Relaxed point defects in SrNb2O4 (Pbcm)

Each is one defect in a periodic cell, named by the atoms that it adds and removes. Nearby atoms may have rearranged, and its site needn't be the most stable one. Unless it was free, the lattice is the bulk crystal's, which may come from another functional.

Sr in place of one O atom (Nb32O63Sr17, charge -1, atomic moments summing to 0.8 μB), loosely relaxed in r2SCAN:
112
Lattice="0 0 -11.7577 10.1831 0 -5.8788 0 -12.5365 0" pbc="T T T"
O 10.16 -1.71 -17.622
O 7.69 -10.764 -16.172
Nb 9.397 -9.424 -16.155
O 7.708 -8.113 -16.163
Sr 9.225 -6.202 -16.169
Sr 9.286 -0.072 -16.045
O 5.173 -10.732 -14.692
Nb 6.871 -9.402 -14.69
O 5.159 -8.068 -14.706
O 5.094 -4.508 -14.675
Nb 8.449 -3.161 -14.668
O 10.156 -4.496 -14.629
O 10.109 -1.787 -14.625
Sr 4.405 -0.066 -13.336
O 2.647 -10.769 -13.173
O 7.708 -10.703 -13.226
Nb 4.312 -9.388 -13.207
Nb 9.399 -9.377 -13.21
O 2.637 -8.109 -13.202
O 7.725 -8.093 -13.217
Sr 6.119 -6.324 -13.205
O 7.63 -4.462 -13.209
Nb 5.948 -3.141 -13.222
O 7.608 -1.831 -13.198
O 2.582 -1.741 -13.218
Sr 9.167 -0.06 -12.896
O 5.164 -10.76 -11.772
O 5.118 -4.523 -11.769
O 10.181 -4.504 -11.76
Nb 3.406 -3.152 -11.765
O 0.057 -10.807 -11.748
Nb 1.772 -9.419 -11.731
Nb 6.872 -9.417 -11.744
O 0.07 -8.076 -11.728
O 5.157 -8.077 -11.72
Nb 8.465 -3.172 -11.735
O 5.137 -1.804 -11.749
Sr 2.026 -0.232 -11.288
O 7.729 -10.753 -10.278
O 2.616 -10.713 -10.253
Nb 4.305 -9.434 -10.276
Nb 9.407 -9.445 -10.269
O 2.607 -8.124 -10.274
O 7.718 -8.13 -10.282
Sr 4.079 -6.198 -10.271
Sr 9.217 -6.235 -10.26
O 7.608 -4.487 -10.261
O 2.495 -4.421 -10.288
Nb 5.93 -3.183 -10.281
Nb 0.818 -3.137 -10.258
O 7.638 -1.856 -10.277
Sr 6.078 -12.526 -10.246
O 0.024 -10.752 -8.78
O 5.154 -10.726 -8.785
Nb 1.76 -9.416 -8.803
Nb 6.873 -9.407 -8.812
O 0.062 -8.066 -8.83
O 5.162 -8.058 -8.848
O 5.077 -4.484 -8.798
Nb 8.473 -3.157 -8.809
Nb 3.352 -3.07 -8.842
O 5.121 -1.804 -8.823
Sr 9.129 -0.055 -7.605
Sr 4.022 -0.05 -7.456
Sr 6.13 -6.306 -7.367
O 2.516 -4.424 -7.364
Nb 5.93 -3.12 -7.354
O 7.602 -1.823 -7.351
O 2.612 -10.661 -7.325
O 7.7 -10.694 -7.336
Nb 9.406 -9.391 -7.333
Nb 4.301 -9.349 -7.348
O 2.623 -8.073 -7.346
O 7.739 -8.085 -7.348
Sr 1.021 -6.301 -7.337
O 7.63 -4.437 -7.339
Nb 0.841 -3.109 -7.339
O 2.498 -1.819 -7.3
O 0.095 -10.74 -5.868
O 5.132 -10.717 -5.932
Nb 1.782 -9.388 -5.856
Nb 6.864 -9.394 -5.88
O 5.162 -8.047 -5.853
O 5.085 -4.502 -5.913
O 10.176 -4.477 -5.925
Nb 3.37 -3.167 -5.884
Nb 8.464 -3.137 -5.884
O 5.063 -1.815 -5.874
O 0.065 -8.066 -5.835
O 0.01 -1.83 -5.792
Sr 5.911 -12.503 -4.528
Sr 1.135 -12.522 -4.389
O 2.662 -10.723 -4.399
Nb 4.313 -9.418 -4.403
O 2.621 -8.115 -4.379
Sr 4.128 -6.225 -4.404
O 2.519 -4.489 -4.396
O 7.609 -4.463 -4.414
Nb 0.859 -3.201 -4.388
Nb 5.932 -3.193 -4.422
O 2.555 -1.876 -4.401
O 7.587 -1.806 -4.403
O 0.023 -1.811 -2.973
O 5.117 -1.833 -2.997
O 0.088 -10.76 -2.916
Nb 1.792 -9.427 -2.91
O 0.082 -8.083 -2.943
O 0.003 -4.491 -2.887
Nb 3.391 -3.155 -2.935
Sr 1.044 -6.307 -1.458
O 2.522 -4.439 -1.483
Nb 0.872 -3.091 -1.439

Nb in place of one Sr atom (Nb33O64Sr15, charge +1, atomic moments summing to 1.7 μB), loosely relaxed in r2SCAN:
112
Lattice="0 0 -11.7577 10.1831 0 -5.8788 0 -12.5365 0" pbc="T T T"
O 7.688 -10.722 -16.188
Nb 9.376 -9.467 -16.189
O 7.701 -8.128 -16.177
Sr 9.181 -6.228 -16.159
O 5.132 -10.735 -14.683
Nb 6.847 -9.405 -14.712
O 5.05 -4.476 -14.662
O 10.149 -4.422 -14.681
Nb 8.427 -3.102 -14.702
O 7.681 -10.688 -13.24
Nb 4.285 -9.372 -13.24
Nb 9.378 -9.399 -13.246
O 2.604 -8.09 -13.223
O 7.711 -8.096 -13.242
Sr 6.104 -6.312 -13.213
O 7.591 -4.402 -13.24
Nb 5.892 -3.095 -13.227
O 7.563 -1.811 -13.231
Sr 4.068 -0.037 -13.228
Sr 9.148 -0.046 -13.187
O 5.138 -10.754 -11.799
Nb 1.742 -9.443 -11.784
Nb 6.843 -9.408 -11.772
O 5.025 -4.455 -11.778
O 10.139 -4.465 -11.8
Nb 3.33 -3.089 -11.76
Nb 8.427 -3.131 -11.761
O 0.052 -8.079 -11.729
O 5.12 -8.084 -11.731
O 5.048 -1.784 -11.734
O 10.14 -1.792 -11.719
Sr 6.121 -12.498 -10.282
O 2.525 -10.896 -10.314
O 7.702 -10.72 -10.305
Nb 4.281 -9.483 -10.303
Nb 9.378 -9.438 -10.303
O 2.588 -8.187 -10.301
O 7.683 -8.123 -10.308
Sr 4.03 -6.231 -10.3
Sr 9.177 -6.226 -10.299
O 7.569 -4.455 -10.294
O 2.477 -4.385 -10.283
Nb 5.894 -3.163 -10.29
Nb 0.793 -3.11 -10.297
O 7.588 -1.858 -10.293
O 2.429 -1.663 -10.259
Nb 1.234 -12.513 -9.897
O 0.085 -10.882 -8.874
O 0.054 -8.109 -8.862
O 5.114 -8.083 -8.871
O 0.024 -1.656 -8.883
O 5.135 -10.755 -8.798
Nb 1.753 -9.456 -8.828
Nb 6.844 -9.407 -8.832
O 5.027 -4.457 -8.803
O 10.137 -4.475 -8.79
Nb 3.339 -3.091 -8.812
Nb 8.426 -3.133 -8.819
O 5.055 -1.784 -8.842
O 10.138 -1.803 -8.838
O 7.694 -10.68 -7.364
Nb 4.288 -9.372 -7.359
Nb 9.377 -9.365 -7.359
O 2.596 -8.103 -7.381
O 7.698 -8.08 -7.366
Sr 1.004 -6.309 -7.365
Sr 6.089 -6.311 -7.382
O 2.487 -4.398 -7.372
Nb 5.9 -3.096 -7.352
O 2.607 -10.692 -7.336
O 7.584 -4.416 -7.35
Nb 0.811 -3.068 -7.344
O 2.493 -1.801 -7.324
O 7.584 -1.814 -7.347
Sr 4.104 -0.039 -7.329
Sr 9.239 -0.034 -7.238
O 0.047 -10.75 -5.913
O 5.14 -10.73 -5.913
Nb 1.757 -9.406 -5.889
Nb 6.848 -9.398 -5.894
O 0.043 -8.078 -5.883
O 5.135 -8.062 -5.87
O 5.049 -4.474 -5.914
O 10.149 -4.455 -5.891
Nb 3.336 -3.139 -5.878
Nb 8.425 -3.133 -5.883
O 10.129 -1.813 -5.865
O 5.048 -1.807 -5.847
Sr 1.001 -12.496 -4.386
Sr 6.092 -12.494 -4.41
O 2.605 -10.713 -4.42
Nb 4.287 -9.431 -4.42
O 2.595 -8.117 -4.427
Sr 4.098 -6.226 -4.411
O 2.481 -4.462 -4.412
O 7.59 -4.445 -4.401
Nb 0.803 -3.174 -4.408
Nb 5.897 -3.174 -4.409
O 2.495 -1.864 -4.408
O 7.579 -1.849 -4.417
Nb 1.755 -9.395 -2.955
O 0.042 -8.062 -2.979
O 5.14 -8.061 -2.971
O 5.043 -1.801 -2.967
O 0.041 -10.728 -2.92
Nb 3.332 -3.141 -2.939
O 2.592 -10.685 -1.507
Sr 1.003 -6.313 -1.476
Nb 0.802 -3.097 -1.471
O 2.479 -1.811 -1.49
O 2.494 -4.406 -1.444
O 0.044 -10.737 -0.03

Nb in place of one Sr atom (Nb33O64Sr15, charge -1, atomic moments summing to 3.2 μB), loosely relaxed in r2SCAN:
112
Lattice="0 0 -11.7577 10.1831 0 -5.8788 0 -12.5365 0" pbc="T T T"
O 7.694 -10.721 -16.185
Nb 9.377 -9.426 -16.188
O 7.677 -8.117 -16.178
Sr 9.169 -6.227 -16.171
O 5.123 -10.747 -14.68
Nb 6.844 -9.407 -14.709
O 5.051 -4.476 -14.668
O 10.141 -4.487 -14.677
Nb 8.433 -3.138 -14.708
Sr 9.238 -0.037 -13.348
O 7.693 -10.689 -13.245
Nb 4.282 -9.366 -13.24
Nb 9.377 -9.364 -13.243
O 2.613 -8.067 -13.245
O 7.696 -8.082 -13.24
Sr 6.097 -6.31 -13.236
O 7.588 -4.414 -13.231
Nb 5.899 -3.091 -13.231
O 7.586 -1.806 -13.242
Sr 4.025 -0.04 -13.186
O 5.127 -10.747 -11.793
Nb 1.739 -9.386 -11.777
Nb 6.842 -9.408 -11.773
O 5.054 -4.474 -11.789
O 10.131 -4.479 -11.786
Nb 3.334 -3.139 -11.766
Nb 8.428 -3.125 -11.766
O 5.132 -8.066 -11.744
O 0.032 -8.033 -11.745
O 5.043 -1.792 -11.731
O 10.142 -1.796 -11.745
Sr 6.1 -12.496 -10.276
O 2.546 -10.717 -10.306
O 7.692 -10.72 -10.303
Nb 4.278 -9.442 -10.299
Nb 9.368 -9.435 -10.302
O 2.597 -8.109 -10.308
O 7.675 -8.118 -10.307
Sr 4.09 -6.228 -10.3
Sr 9.164 -6.223 -10.294
O 2.486 -4.465 -10.295
O 7.574 -4.449 -10.295
Nb 0.804 -3.182 -10.3
Nb 5.896 -3.168 -10.292
O 2.475 -1.855 -10.279
O 7.584 -1.851 -10.292
Nb 1.423 0 -9.747
O 5.131 -8.059 -8.861
O 0.034 -8.047 -8.858
O 0.003 -1.817 -8.862
O 0.075 -10.718 -8.848
O 5.124 -10.738 -8.8
Nb 1.75 -9.375 -8.834
Nb 6.841 -9.404 -8.831
O 5.056 -4.48 -8.797
O 10.131 -4.483 -8.802
Nb 3.339 -3.155 -8.814
Nb 8.428 -3.125 -8.818
O 5.044 -1.803 -8.844
O 10.14 -1.794 -8.829
O 7.697 -10.684 -7.361
Nb 4.283 -9.354 -7.357
Nb 9.368 -9.344 -7.366
O 2.609 -8.055 -7.359
O 7.686 -8.07 -7.368
Sr 0.99 -6.313 -7.351
Sr 6.083 -6.31 -7.357
O 7.582 -4.425 -7.361
Nb 0.811 -3.12 -7.351
Sr 4.02 -0.039 -7.377
O 2.594 -10.642 -7.345
O 2.502 -4.446 -7.343
Nb 5.902 -3.096 -7.35
O 2.491 -1.862 -7.329
O 7.595 -1.808 -7.34
Sr 9.296 -0.031 -7.14
O 0.04 -10.737 -5.924
O 5.125 -10.739 -5.919
Nb 1.748 -9.385 -5.888
Nb 6.842 -9.401 -5.894
O 0.03 -8.054 -5.862
O 5.131 -8.056 -5.858
O 5.053 -4.481 -5.906
O 10.14 -4.505 -5.909
Nb 3.337 -3.154 -5.874
Nb 8.425 -3.158 -5.883
O 10.129 -1.886 -5.862
O 5.041 -1.8 -5.856
Sr 0.962 -12.494 -4.411
Sr 6.084 -12.495 -4.42
O 2.592 -10.719 -4.423
Nb 4.279 -9.437 -4.42
O 2.593 -8.107 -4.419
Sr 4.092 -6.226 -4.409
O 2.477 -4.469 -4.406
O 7.561 -4.468 -4.405
Nb 0.802 -3.171 -4.411
Nb 5.893 -3.17 -4.411
O 2.49 -1.856 -4.412
O 7.586 -1.858 -4.416
Nb 1.746 -9.39 -2.955
O 5.134 -8.06 -2.977
O 0.034 -8.047 -2.991
O 5.041 -1.788 -2.963
O 0.036 -10.73 -2.916
Nb 3.335 -3.141 -2.944
O 2.583 -10.665 -1.492
Sr 1.002 -6.314 -1.49
O 2.503 -4.433 -1.476
Nb 0.801 -3.124 -1.474
O 2.475 -1.838 -1.479
O 0.037 -10.655 -0.046

Nb in place of one Sr atom (Nb33O64Sr15, charge -3), loosely relaxed in r2SCAN:
112
Lattice="0 0 -11.7577 10.1831 0 -5.8788 0 -12.5365 0" pbc="T T T"
O 10.163 -1.89 -17.601
O 7.695 -10.731 -16.162
Nb 9.382 -9.409 -16.163
O 7.672 -8.112 -16.17
Sr 9.158 -6.232 -16.18
O 5.113 -10.737 -14.666
Nb 6.836 -9.402 -14.695
O 10.132 -4.546 -14.669
Nb 8.427 -3.173 -14.716
O 10.141 -1.93 -14.731
Sr 9.343 -0.03 -13.526
Sr 6.089 -6.31 -13.253
O 7.608 -1.808 -13.259
O 7.712 -10.684 -13.235
Nb 4.284 -9.334 -13.228
Nb 9.371 -9.331 -13.222
O 7.692 -8.059 -13.231
O 2.621 -8.024 -13.241
O 7.583 -4.429 -13.229
Nb 5.902 -3.103 -13.247
Sr 3.953 -0.031 -13.141
O 0.072 -10.665 -11.75
O 5.131 -10.701 -11.786
Nb 6.846 -9.392 -11.76
Nb 1.752 -9.34 -11.76
O 5.073 -4.507 -11.8
O 10.121 -4.493 -11.779
Nb 3.353 -3.186 -11.781
Nb 8.429 -3.118 -11.774
O 5.046 -1.832 -11.754
O 10.148 -1.789 -11.772
O 0.03 -8.016 -11.734
O 5.148 -8.022 -11.736
Nb 1.857 -12.531 -10.472
Sr 6.035 -12.493 -10.311
O 2.599 -10.664 -10.267
O 7.675 -10.717 -10.286
Nb 4.301 -9.395 -10.273
Nb 9.363 -9.436 -10.281
O 2.6 -8.065 -10.278
O 7.677 -8.11 -10.281
Sr 4.123 -6.222 -10.285
Sr 9.149 -6.221 -10.284
O 2.485 -4.507 -10.298
O 7.579 -4.443 -10.295
Nb 0.796 -3.23 -10.293
Nb 5.9 -3.178 -10.299
O 2.495 -1.908 -10.28
O 7.573 -1.84 -10.297
O 5.128 -10.715 -8.792
O 0.053 -10.618 -8.79
Nb 6.843 -9.401 -8.809
Nb 1.742 -9.341 -8.798
O 0.023 -7.999 -8.843
O 5.15 -8.027 -8.83
O 5.077 -4.506 -8.793
O 10.125 -4.488 -8.807
Nb 3.354 -3.191 -8.813
Nb 8.432 -3.114 -8.824
O 5.04 -1.824 -8.849
O 10.148 -1.786 -8.826
Sr 3.942 -0.038 -7.486
O 7.59 -4.42 -7.368
Nb 0.802 -3.155 -7.359
Nb 5.906 -3.097 -7.357
O 7.706 -10.697 -7.339
O 2.577 -10.621 -7.326
Nb 9.377 -9.353 -7.34
Nb 4.287 -9.344 -7.337
O 7.701 -8.076 -7.346
O 2.623 -8.027 -7.326
Sr 0.986 -6.317 -7.328
Sr 6.11 -6.309 -7.33
O 2.512 -4.479 -7.338
O 2.48 -1.894 -7.341
O 7.604 -1.797 -7.339
Sr 9.329 -0.033 -7.11
O 0.038 -10.734 -5.92
O 5.111 -10.742 -5.913
Nb 1.738 -9.37 -5.868
Nb 6.84 -9.41 -5.876
O 5.053 -4.49 -5.917
O 10.132 -4.527 -5.921
Nb 3.341 -3.162 -5.883
Nb 8.433 -3.159 -5.887
O 5.032 -1.794 -5.878
O 5.139 -8.051 -5.842
O 0.02 -8.032 -5.832
Sr 0.947 -12.491 -4.417
Sr 6.038 -12.499 -4.424
O 2.582 -10.711 -4.406
Nb 4.274 -9.43 -4.408
O 2.584 -8.091 -4.405
Sr 4.088 -6.227 -4.428
O 2.466 -4.485 -4.42
O 7.544 -4.49 -4.427
Nb 0.796 -3.172 -4.419
Nb 5.89 -3.173 -4.428
O 2.486 -1.863 -4.417
O 7.586 -1.858 -4.418
O 0.021 -8.037 -2.974
O 5.132 -8.04 -2.982
Nb 3.339 -3.168 -2.959
O 5.035 -1.804 -2.971
O 0.041 -10.74 -2.898
Nb 1.738 -9.371 -2.94
O 5.054 -4.497 -2.931
O 2.588 -10.611 -1.494
Sr 0.979 -6.316 -1.493
O 2.507 -4.475 -1.493
Nb 0.804 -3.143 -1.479
O 2.493 -1.896 -1.505

Nb in place of one Sr atom (Nb33O64Sr15, charge -2, atomic moments summing to 0.9 μB), loosely relaxed in r2SCAN:
112
Lattice="0 0 -11.7577 10.1831 0 -5.8788 0 -12.5365 0" pbc="T T T"
O 10.155 -1.907 -17.604
O 7.695 -10.725 -16.164
Nb 9.374 -9.406 -16.162
O 7.668 -8.11 -16.168
Sr 9.161 -6.23 -16.172
O 5.12 -10.734 -14.669
Nb 6.843 -9.402 -14.695
O 10.131 -4.534 -14.668
Nb 8.425 -3.171 -14.707
O 10.139 -1.921 -14.735
Sr 9.337 -0.03 -13.51
Sr 6.092 -6.308 -13.252
O 7.605 -1.812 -13.257
O 7.706 -10.681 -13.231
O 2.589 -10.616 -13.239
Nb 4.285 -9.339 -13.233
Nb 9.365 -9.334 -13.218
O 7.689 -8.063 -13.226
O 2.617 -8.033 -13.241
O 7.587 -4.431 -13.224
Nb 5.907 -3.104 -13.244
Sr 3.98 -0.036 -13.148
O 5.13 -10.697 -11.788
O 0.058 -10.644 -11.759
Nb 6.846 -9.393 -11.761
Nb 1.744 -9.337 -11.765
O 5.074 -4.506 -11.803
O 10.127 -4.487 -11.779
Nb 3.35 -3.197 -11.782
Nb 8.429 -3.121 -11.772
O 5.045 -1.838 -11.753
O 10.147 -1.794 -11.769
O 0.023 -8.017 -11.734
O 5.146 -8.033 -11.738
Nb 1.885 -12.534 -10.443
Sr 6.031 -12.499 -10.307
O 7.676 -10.714 -10.286
O 2.59 -10.628 -10.277
Nb 4.293 -9.393 -10.287
Nb 9.365 -9.437 -10.284
O 2.596 -8.066 -10.285
O 7.679 -8.112 -10.284
Sr 4.116 -6.223 -10.291
Sr 9.16 -6.22 -10.287
O 2.484 -4.51 -10.297
O 7.581 -4.448 -10.295
Nb 0.795 -3.23 -10.29
Nb 5.899 -3.182 -10.301
O 2.498 -1.939 -10.289
O 7.572 -1.848 -10.297
O 5.034 -1.836 -8.851
O 5.127 -10.706 -8.799
O 0.044 -10.618 -8.788
Nb 6.846 -9.399 -8.811
Nb 1.74 -9.337 -8.802
O 0.021 -8.01 -8.838
O 5.147 -8.035 -8.837
O 5.072 -4.501 -8.794
O 10.127 -4.484 -8.807
Nb 3.34 -3.194 -8.811
Nb 8.427 -3.117 -8.82
O 10.147 -1.793 -8.824
Sr 3.953 -0.037 -7.483
O 7.587 -4.426 -7.365
Nb 0.804 -3.148 -7.357
Nb 5.905 -3.098 -7.356
O 7.706 -10.689 -7.341
O 2.579 -10.621 -7.337
Nb 4.284 -9.344 -7.345
Nb 9.371 -9.345 -7.345
O 7.695 -8.068 -7.349
O 2.619 -8.033 -7.33
Sr 0.985 -6.315 -7.329
Sr 6.096 -6.308 -7.336
O 2.507 -4.47 -7.334
O 2.479 -1.884 -7.347
O 7.603 -1.805 -7.337
Sr 9.335 -0.032 -7.098
O 0.04 -10.729 -5.919
O 5.116 -10.736 -5.915
Nb 1.744 -9.373 -5.871
Nb 6.843 -9.405 -5.881
O 5.052 -4.484 -5.915
O 10.133 -4.526 -5.921
Nb 3.336 -3.156 -5.882
Nb 8.428 -3.165 -5.885
O 5.035 -1.8 -5.875
O 5.135 -8.053 -5.845
O 0.027 -8.039 -5.832
Sr 0.943 -12.493 -4.417
Sr 6.05 -12.501 -4.427
O 2.584 -10.712 -4.408
Nb 4.277 -9.433 -4.41
O 2.59 -8.095 -4.408
Sr 4.089 -6.224 -4.419
O 2.471 -4.478 -4.42
O 7.548 -4.485 -4.419
Nb 0.801 -3.169 -4.417
Nb 5.893 -3.173 -4.422
O 2.487 -1.857 -4.418
O 7.588 -1.863 -4.417
O 0.027 -8.044 -2.977
O 5.134 -8.049 -2.979
Nb 3.338 -3.16 -2.959
O 5.038 -1.805 -2.971
O 0.043 -10.733 -2.896
Nb 1.747 -9.374 -2.943
O 5.055 -4.489 -2.927
Sr 0.986 -6.314 -1.491
O 2.508 -4.469 -1.5
Nb 0.809 -3.143 -1.478
O 2.491 -1.887 -1.495

Nb in place of one O atom (Nb33O63Sr16, charge +1), loosely relaxed in r2SCAN:
112
Lattice="0 0 -11.7577 10.1831 0 -5.8788 0 -12.5365 0" pbc="T T T"
O 7.698 -10.714 -16.171
Nb 9.352 -9.41 -16.17
O 7.669 -8.096 -16.171
Sr 9.205 -6.208 -16.17
O 5.136 -10.737 -14.688
Nb 6.836 -9.392 -14.701
O 5.063 -4.489 -14.676
O 10.153 -4.454 -14.662
Nb 8.439 -3.133 -14.698
O 10.129 -1.784 -14.695
O 10.158 -10.723 -14.637
Sr 4.095 -0.027 -13.344
O 7.674 -10.676 -13.228
Nb 4.273 -9.388 -13.229
Nb 9.358 -9.354 -13.22
O 2.595 -8.109 -13.209
O 7.683 -8.078 -13.222
Sr 6.091 -6.326 -13.227
O 7.591 -4.42 -13.233
Nb 5.903 -3.119 -13.239
O 7.558 -1.816 -13.219
Sr 9.149 -0.04 -13.154
O 5.139 -10.785 -11.803
Nb 1.732 -9.457 -11.765
Nb 6.83 -9.406 -11.76
O 5.101 -4.525 -11.759
O 10.13 -4.465 -11.782
Nb 3.339 -3.264 -11.824
Nb 8.432 -3.138 -11.762
O 0.041 -8.072 -11.733
O 5.104 -8.108 -11.724
O 5.002 -1.761 -11.68
O 10.141 -1.794 -11.724
Sr 6.226 -12.451 -10.29
Sr 0.549 -12.43 -10.291
O 2.536 -10.873 -10.292
O 7.726 -10.708 -10.292
Nb 4.257 -9.52 -10.291
Nb 9.375 -9.421 -10.292
O 2.581 -8.204 -10.292
O 7.665 -8.116 -10.292
Sr 4.079 -6.31 -10.291
Sr 9.175 -6.228 -10.29
O 2.487 -4.524 -10.291
O 7.585 -4.452 -10.289
Nb 5.921 -3.196 -10.291
Nb 0.856 -3.128 -10.292
O 7.588 -1.866 -10.289
Nb 3.368 -1.199 -10.287
O 5.105 -8.108 -8.858
O 5.004 -1.765 -8.896
O 10.141 -1.794 -8.856
O 5.139 -10.784 -8.78
Nb 1.733 -9.456 -8.818
Nb 6.83 -9.406 -8.823
O 0.041 -8.071 -8.85
O 5.101 -4.526 -8.823
O 10.13 -4.466 -8.798
Nb 3.34 -3.266 -8.756
Nb 8.432 -3.138 -8.818
O 7.674 -10.677 -7.356
Nb 4.272 -9.388 -7.354
Nb 9.357 -9.354 -7.362
O 2.596 -8.108 -7.373
O 7.683 -8.077 -7.361
Sr 0.982 -6.33 -7.355
Sr 6.091 -6.326 -7.356
O 2.512 -1.849 -7.364
O 7.56 -1.815 -7.361
Sr 9.151 -0.039 -7.426
O 2.578 -10.71 -7.331
O 2.445 -4.46 -7.268
O 7.593 -4.422 -7.347
Nb 0.801 -3.1 -7.346
Nb 5.903 -3.118 -7.341
Sr 4.096 -0.027 -7.235
O 0.032 -10.732 -5.901
O 5.136 -10.737 -5.895
O 10.158 -10.724 -5.946
Nb 1.748 -9.403 -5.883
Nb 6.836 -9.391 -5.883
O 0.038 -8.057 -5.853
O 5.116 -8.068 -5.864
O 5.063 -4.488 -5.904
O 10.152 -4.455 -5.921
Nb 3.343 -3.149 -5.862
Nb 8.439 -3.133 -5.884
O 10.131 -1.785 -5.885
O 5.067 -1.821 -5.845
Sr 1.011 -12.487 -4.413
Sr 6.121 -12.495 -4.413
O 2.603 -10.722 -4.413
Nb 4.277 -9.434 -4.413
O 2.587 -8.123 -4.413
Sr 4.076 -6.236 -4.411
O 2.483 -4.452 -4.411
O 7.596 -4.453 -4.41
Nb 0.805 -3.167 -4.411
Nb 5.915 -3.187 -4.412
O 7.599 -1.85 -4.411
O 2.505 -1.847 -4.411
O 0.038 -8.057 -2.972
O 5.117 -8.067 -2.962
Nb 3.343 -3.149 -2.96
O 5.067 -1.822 -2.977
O 0.031 -10.731 -2.925
Nb 1.748 -9.404 -2.943
O 2.445 -4.46 -1.552
O 2.578 -10.71 -1.495
Sr 0.983 -6.33 -1.47
Nb 0.801 -3.101 -1.479
O 2.512 -1.85 -1.46

Nb in place of one O atom (Nb33O63Sr16, charge -1, atomic moments summing to 1.3 μB), loosely relaxed in r2SCAN:
112
Lattice="0 0 -11.7577 10.1831 0 -5.8788 0 -12.5365 0" pbc="T T T"
O 7.698 -10.712 -16.168
Nb 9.361 -9.401 -16.168
O 7.675 -8.092 -16.169
Sr 9.219 -6.185 -16.167
O 5.134 -10.732 -14.677
Nb 6.842 -9.39 -14.698
O 5.084 -4.501 -14.675
O 10.156 -4.465 -14.652
Nb 8.451 -3.132 -14.697
O 10.133 -1.789 -14.695
Sr 4.021 -0.043 -13.282
O 2.582 -10.663 -13.239
O 7.685 -10.675 -13.226
Nb 4.28 -9.364 -13.227
Nb 9.367 -9.345 -13.219
O 2.606 -8.069 -13.227
O 7.692 -8.069 -13.223
Sr 6.104 -6.305 -13.231
O 7.607 -4.42 -13.227
Nb 5.917 -3.109 -13.237
O 7.581 -1.804 -13.224
Sr 9.185 -0.043 -13.204
O 5.133 -10.745 -11.789
Nb 1.743 -9.388 -11.76
Nb 6.838 -9.393 -11.759
O 5.134 -4.516 -11.761
O 10.127 -4.476 -11.778
Nb 3.354 -3.241 -11.83
Nb 8.442 -3.129 -11.759
O 5.126 -8.069 -11.73
O 0.031 -8.043 -11.734
O 5.069 -1.759 -11.718
O 10.149 -1.784 -11.723
Sr 6.203 -12.458 -10.286
Sr 0.711 -12.447 -10.289
O 2.551 -10.704 -10.289
O 7.718 -10.7 -10.29
Nb 4.267 -9.451 -10.289
Nb 9.378 -9.418 -10.289
O 2.59 -8.115 -10.289
O 7.677 -8.105 -10.29
Sr 4.109 -6.242 -10.288
Sr 9.178 -6.213 -10.288
O 2.499 -4.501 -10.288
O 7.597 -4.449 -10.286
Nb 5.932 -3.178 -10.287
Nb 0.876 -3.114 -10.288
O 7.609 -1.849 -10.285
Nb 3.354 -1.205 -10.287
O 5.069 -1.761 -8.854
O 10.149 -1.783 -8.852
O 0.009 -10.69 -8.767
O 5.133 -10.744 -8.789
Nb 1.742 -9.388 -8.817
Nb 6.838 -9.393 -8.819
O 5.126 -8.068 -8.847
O 0.031 -8.043 -8.843
O 5.133 -4.516 -8.815
O 10.127 -4.479 -8.797
Nb 8.441 -3.129 -8.814
Nb 3.354 -3.242 -8.744
O 7.685 -10.675 -7.354
Nb 4.28 -9.364 -7.351
Nb 9.367 -9.345 -7.358
O 7.692 -8.068 -7.355
Sr 9.187 -0.042 -7.37
O 2.581 -10.663 -7.34
O 2.606 -8.069 -7.35
Sr 0.974 -6.309 -7.345
Sr 6.103 -6.305 -7.346
O 2.449 -4.48 -7.253
O 7.607 -4.421 -7.345
Nb 0.812 -3.109 -7.339
Nb 5.917 -3.108 -7.337
O 2.516 -1.889 -7.271
O 7.582 -1.804 -7.349
Sr 4.019 -0.043 -7.291
O 0.041 -10.728 -5.902
O 5.133 -10.733 -5.902
Nb 1.751 -9.386 -5.878
Nb 6.842 -9.39 -5.88
O 5.129 -8.059 -5.855
O 5.084 -4.5 -5.899
O 10.155 -4.465 -5.924
Nb 8.45 -3.131 -5.878
O 10.135 -1.791 -5.879
O 0.038 -8.047 -5.845
Nb 3.351 -3.177 -5.847
O 5.065 -1.818 -5.841
Sr 1.012 -12.501 -4.41
Sr 6.096 -12.504 -4.41
O 2.605 -10.719 -4.41
Nb 4.283 -9.431 -4.41
O 2.595 -8.11 -4.41
Sr 4.091 -6.227 -4.408
O 2.475 -4.489 -4.408
O 7.601 -4.457 -4.407
Nb 0.808 -3.175 -4.409
Nb 5.923 -3.184 -4.409
O 2.508 -1.861 -4.408
O 7.601 -1.843 -4.407
O 5.129 -8.058 -2.965
O 0.038 -8.047 -2.976
Nb 3.351 -3.178 -2.969
O 5.066 -1.819 -2.974
O 0.041 -10.727 -2.919
Nb 1.752 -9.386 -2.941
O 2.449 -4.48 -1.562
Sr 0.974 -6.309 -1.474
Nb 0.811 -3.11 -1.479
O 2.516 -1.889 -1.547
O 0.009 -10.691 -0.053
